Relaxed structures: amorphous Co85B10Fe5

A learned potential made each cell by melting and quenching, and DFT then relaxed it at 0 K.

A cell of the glass, with its volume free (B10Co84Fe5), relaxed in r2SCAN:
99
Lattice="10.1042 0 0 0 10.1042 0 0 0 10.1042" pbc="T T T"
Fe 1.695 4.138 0.062
Co 1.957 6.498 0.279
Co 6.995 9.917 0.527
Co 7.964 6.039 0.577
B 8.799 9.06 0.599
Co 4.612 8.632 0.746
Fe 9.981 7.314 0.926
Co 5.176 1.033 1.152
Co 9.806 2.641 1.158
Co 5.423 3.617 1.217
Co 10.062 5.009 1.306
Co 3.264 2.476 1.36
Co 3.506 4.916 1.443
Co 7.294 2.264 1.544
Co 5.829 6.235 1.513
Co 2.103 8.519 1.454
Co 1.362 0.987 1.56
B 3.575 6.991 1.713
B 0.188 9.206 1.706
B 8.207 4.127 1.793
Co 8.943 0.495 2.021
Co 7.812 8.192 2.275
Co 3.515 0.047 2.444
Co 1.534 3.558 2.415
Co 6.586 0.15 2.78
Co 1.729 5.968 2.789
Co 8.557 5.988 2.921
Co 5.19 8.147 2.852
Co 6.706 4.21 3.224
Co 0.106 7.732 3.232
Fe 5.205 2.178 3.271
Co 4.26 6.045 3.422
Co 9.43 3.944 3.461
Co 1.159 9.754 3.502
Co 0.205 1.813 3.615
Co 3.605 3.852 3.686
Co 2.601 1.694 3.839
Co 8.016 2.052 3.757
Co 2.811 7.997 3.774
Co 6.545 6.49 3.913
B 6.736 8.662 4.116
Co 8.671 9.732 4.287
Co 4.545 9.688 4.435
Co 1.457 3.739 4.703
Co 0.273 5.881 4.724
Fe 6.344 0.752 4.947
Co 8.428 7.501 4.883
Co 5.233 4.8 5.207
Co 2.72 5.873 5.277
Co 4.795 7.5 5.33
Co 6.764 3.013 5.439
Co 8.182 4.93 5.362
Co 2.573 0.001 5.488
Co 0.873 8.218 5.483
Co 0.366 0.594 5.57
Co 4.305 2.013 5.552
Co 9.494 2.941 5.795
Co 6.788 8.958 6.14
Co 8.215 1.014 6.261
Co 6.66 6.434 6.282
Co 3.314 3.923 6.506
B 1.272 6.552 6.625
Co 2.925 7.851 6.637
Co 1.634 2.192 6.695
Co 0.855 4.636 6.785
Co 4.442 9.725 6.845
Co 9.365 6.598 6.865
Co 9.271 9.03 6.851
Co 6.1 1.281 7.222
Co 5.549 3.644 7.386
B 9.062 4.611 7.38
Co 4.594 5.817 7.374
B 7.633 7.758 7.494
Co 7.834 3.011 7.622
Co 1.925 9.983 7.722
Co 3.706 1.729 7.846
Co 9.856 1.057 7.872
Co 5.455 7.873 7.901
B 2.053 3.673 8.099
Co 2.446 5.795 8.187
Co 7.607 5.762 8.257
Co 0.967 7.786 8.266
Co 7.572 9.803 8.364
Co 10.07 3.263 8.583
Co 3.196 8.28 8.918
Co 8.847 7.788 9.047
Co 5.2 10.092 9.037
Co 10.056 5.655 9.059
Co 3.841 3.835 9.155
Co 1.696 1.882 9.266
Co 6.181 2.345 9.376
Co 5.967 4.903 9.458
Co 8.543 1.403 9.714
Fe 0.451 9.771 9.716
B 4.204 1.912 9.754
Co 4.302 6.429 9.795
Co 8.153 3.841 9.883
Co 6.593 7.755 9.851
Co 3.061 0.226 10.091

A cell of the glass, with its volume free (B10Co86Fe5), relaxed in r2SCAN:
101
Lattice="10.1724 0 0 0 10.1724 0 0 0 10.1724" pbc="T T T"
B 7.786 9.046 0.04
Co 1.973 7.186 0.323
Co 7.496 0.859 0.591
Co 6.655 3.198 0.613
Co 1.067 9.394 0.585
Co 1.142 3.138 0.717
Co 9.078 3.635 0.72
Co 8.261 5.811 0.807
Co 9.895 1.284 1.02
Co 2.298 1.144 1.113
Co 3.502 9.233 1.082
Co 4.977 0.967 1.217
Co 2.683 4.822 1.21
Co 6.632 7.47 1.306
Co 5.372 5.069 1.51
Fe 4.001 7.03 1.712
Fe 9.075 9.131 1.736
B 8.22 2.281 1.912
Co 0.097 7.11 1.861
Co 4.183 2.959 1.954
Co 6.754 9.627 2.197
Co 0.511 4.856 2.358
B 2.048 6.415 2.44
Co 1.85 8.462 2.627
Co 7.723 4.251 2.697
Co 6.479 1.939 2.8
Co 0.858 0.501 2.927
Co 2.142 2.726 3.011
Co 9.859 2.79 2.99
Co 3.239 0.379 3.068
Co 4.903 8.85 3.094
Co 8.546 6.522 3.227
Co 8.535 0.691 3.292
Co 5.828 6.511 3.34
Fe 3.296 4.99 3.486
Co 5.515 3.993 3.623
Co 9.929 8.775 3.989
Co 4.606 1.864 4.142
Co 3.3 7.369 4.143
Co 7.478 8.363 4.123
Co 0.804 6.456 4.179
Co 9.318 4.638 4.545
Co 6.362 0.346 4.659
Co 7.95 2.596 4.75
Co 1.296 3.914 4.814
Co 7.129 5.294 4.842
Co 0.036 1.476 4.917
Co 1.877 9.279 4.862
Co 2.376 1.405 5.1
Co 4.127 9.801 5.175
Co 5.41 7.912 5.308
Co 4.805 5.717 5.419
Co 3.554 3.487 5.492
Co 8.432 0.031 5.735
B 9.065 8.327 5.694
Co 2.503 5.84 5.755
Co 5.897 3.542 5.902
B 9.825 3.228 6.003
Co 8.814 6.42 6.037
Co 0.83 7.575 6.266
Co 4.763 1.444 6.439
Co 3.199 8.06 6.539
Co 7.132 8.213 6.645
Co 0.542 10.018 6.702
Co 6.991 1.621 6.79
Co 1.381 2.549 6.879
Co 8.209 3.91 6.94
Co 0.407 5.022 6.915
B 2.372 4.288 6.961
Co 6.687 5.748 7.098
Co 2.769 0.172 7.219
Co 9.359 1.617 7.253
Co 4.295 4.842 7.547
Co 5.173 9.525 7.48
Co 4.966 7.104 7.736
Co 9.174 8.35 7.695
Co 3.531 2.566 7.939
Co 2.236 6.371 8.06
Co 6.155 3.476 8.204
B 0.296 6.803 8.242
Co 7.422 10.039 8.289
Co 8.723 5.853 8.436
Co 1.33 8.688 8.471
Co 9.975 3.522 8.672
Co 1.242 1.378 8.967
Co 5.668 1.391 8.999
Co 8.045 2.169 8.997
Fe 2.144 4.168 9.008
Co 7.127 7.615 8.968
Co 3.557 8.354 9.058
B 7.932 4.173 9.233
Co 3.596 0.518 9.349
Co 9.514 10.158 9.283
Fe 6.246 5.474 9.502
Co 3.91 5.944 9.698
Co 4.485 3.644 9.876
B 5.248 7.378 9.947
Co 9.503 7.727 9.923
B 2.913 2.427 9.957
Co 0.429 5.461 10.042
Co 5.714 9.33 10.017

A cell of the glass, with its volume free (B10Co84Fe5), relaxed in r2SCAN:
99
Lattice="10.1162 0 0 0 10.1162 0 0 0 10.1162" pbc="T T T"
Co 5.715 3.737 0.008
Co 2.541 8.197 0.068
Co 5.656 9.293 0.172
Co 8.017 2.794 0.485
Co 3.655 4.855 0.475
Co 3.688 0.242 0.873
Co 3.575 2.612 1.028
Co 7.936 5.116 1.01
Co 6.74 7.32 1.029
Co 9.684 1.02 1.13
Co 5.877 1.631 1.218
Co 0.301 8.076 1.161
Co 8.07 9.089 1.493
Co 1.696 4.05 1.616
Co 2.408 6.461 1.645
Co 0.1 5.774 1.705
Co 5.462 5.483 1.835
Co 4.38 8.073 1.828
Co 1.677 1.474 2.028
Fe 9.634 3.315 2.193
Co 2.197 9.173 2.161
B 5.076 3.185 2.278
Co 6.998 3.591 2.546
Co 5.809 9.787 2.622
Co 7.895 1.174 2.694
B 7.288 5.815 2.78
Co 3.62 4.345 2.94
Co 8.819 7.271 2.939
Co 3.963 1.249 3.029
Co 9.855 9.594 2.971
B 6.016 1.861 3.22
Co 6.221 7.42 3.288
Co 1.148 7.539 3.442
Co 3.849 6.569 3.503
Co 8.899 4.969 3.733
Co 10.046 1.767 3.827
Co 1.571 5.212 3.854
Co 2.112 2.81 3.992
Co 3.783 9.039 4.038
Co 7.752 9.147 3.959
Co 1.645 0.153 4.107
Co 6.307 5.07 4.418
Co 8.019 2.815 4.548
Co 4.868 3.008 4.518
B 5.764 9.036 4.601
Co 6.039 0.85 4.908
Co 7.816 6.929 5.225
Co 0.003 8.722 5.225
Co 3.998 5.062 5.318
Co 0.061 6.365 5.348
Co 8.761 0.535 5.422
Fe 3.393 1.113 5.357
Co 0.337 3.839 5.389
Co 2.571 7.235 5.357
Co 5.275 7.239 5.357
Co 0.955 1.584 5.988
Co 8.315 4.777 6.084
Co 7.024 8.937 6.243
Co 2.173 9.377 6.249
Co 2.844 3.232 6.257
Co 6.471 3.281 6.294
Co 4.523 9.32 6.359
B 7.089 1.297 6.499
B 4.095 6.496 6.7
Co 8.913 2.506 6.849
Fe 2.02 5.395 6.794
Co 6.13 5.554 6.819
B 1.029 7.566 6.804
Co 4.826 1.857 6.994
Co 9.083 7.911 7.249
Co 0.316 10.105 7.53
B 7.649 6.556 7.623
Fe 9.895 5.599 7.705
Co 8.23 0.188 7.769
Co 0.906 3.394 7.804
Co 2.492 1.212 7.855
Co 2.855 7.436 7.881
Co 5.423 7.642 7.862
Co 5.979 10.098 8.027
B 5.695 3.955 8.089
Co 4.206 5.318 8.276
B 1.953 9.245 8.268
Fe 6.93 2.213 8.46
Co 7.895 4.346 8.469
Co 3.315 3.295 8.654
Co 3.868 9.492 8.711
Co 0.705 7.749 8.868
Co 7.363 8.297 8.95
Co 9.555 1.859 9.021
Co 4.706 1.556 9.301
Co 6.416 5.902 9.299
Co 1.776 5.599 9.402
Co 9.363 9.357 9.59
Co 8.9 6.681 9.707
Co 9.918 4.26 9.873
Co 4.438 6.998 9.935
Co 1.434 0.16 9.959
Co 7.497 0.564 10.041
Co 1.481 2.544 9.956

A cell of the glass, with its volume free (B10Co86Fe5), relaxed in r2SCAN:
101
Lattice="10.1726 0 0 0 10.1726 0 0 0 10.1726" pbc="T T T"
Co 0.402 5.709 0.149
B 7.7 0.565 0.247
Co 9.728 1.47 0.201
Co 1.275 10.139 0.238
Co 2.143 2.281 0.435
B 6.07 7.477 0.405
B 8.584 3.291 0.52
Co 2.661 8.378 0.694
Co 6.548 3.717 0.802
Co 4.654 2.266 0.901
Co 4.159 6.352 0.912
Co 0.212 3.563 1.232
Co 2.367 4.711 1.285
Co 8.587 5.244 1.389
Co 6.091 0.473 1.529
Co 9.824 7.646 1.562
Co 7.487 8.577 1.624
Co 4.919 8.593 1.659
Co 3.241 0.4 1.906
Co 9.182 0.01 1.969
Co 6.41 6.28 1.956
Co 8.123 2.102 2.103
Co 2.055 6.885 2.284
Co 0.89 1.579 2.417
Co 4.849 4.427 2.487
Co 1.108 9.331 2.533
Fe 3.12 2.711 2.626
Co 0.326 5.491 2.755
B 1.245 3.654 2.936
Co 5.779 2.228 3.003
Co 7.325 4.22 3.014
Co 4.295 6.656 3.265
Co 8.386 6.549 3.351
Co 9.524 3.387 3.544
B 0.384 7.412 3.548
Co 3.187 8.655 3.457
Co 7.358 0.367 3.645
Co 6.458 8.144 3.615
Co 2.625 4.911 3.705
Co 5.012 10.007 3.738
Co 8.961 8.747 3.802
Fe 2.579 0.766 4.161
B 5.931 3.708 4.349
Co 9.762 0.985 4.394
Co 6.176 5.77 4.37
Co 1.547 2.732 4.726
Co 3.956 3.236 4.796
Co 1.018 8.996 4.786
Co 7.659 2.594 4.887
Co 2.224 6.981 4.859
Co 0.631 4.905 5.118
Co 8.353 5.007 5.187
Co 5.37 1.481 5.263
Co 4.908 7.899 5.322
B 9.656 3.053 5.495
Co 4.049 5.544 5.519
Co 9.886 6.975 5.506
B 8.002 0.75 5.617
Co 7.562 7.386 5.654
Co 3.191 9.396 5.849
Co 6.57 9.546 5.793
Co 9.182 9.366 6.083
Co 1.147 0.55 6.279
Co 5.955 4.078 6.259
B 5.815 6.274 6.296
Co 3.162 1.582 6.53
Co 9.339 1.587 6.938
Co 1.011 3.359 6.916
Co 2.047 5.651 6.93
Co 6.883 1.792 7.011
Co 8.497 3.735 7.139
Co 1.192 8.045 7.058
B 4.982 2.278 7.237
Co 3.571 3.822 7.189
Co 3.546 7.538 7.173
Co 7.368 5.798 7.513
Fe 4.97 10.075 7.539
Co 6.221 7.853 7.696
Co 8.819 7.82 7.783
Co 4.691 5.705 7.925
Fe 10.039 5.729 7.907
Co 7.767 10.05 7.986
Co 0.08 9.889 8.222
Co 2.593 9.616 8.301
Co 1.418 1.599 8.459
Co 6.004 3.576 8.54
Co 3.717 2.073 8.836
Co 10.089 3.36 9.02
Co 2.043 4.165 8.962
Co 7.981 2.226 9.054
Co 2.515 6.441 9.247
Co 5.948 1.292 9.31
Co 8.185 4.668 9.305
Co 4.443 7.943 9.298
Co 0.647 7.847 9.397
Co 6.108 5.745 9.679
Co 6.445 9.198 9.722
Fe 8.176 7.007 9.923
Co 4.102 0.02 10.01
Co 4.167 4.271 9.973
Co 9.001 9.261 9.994
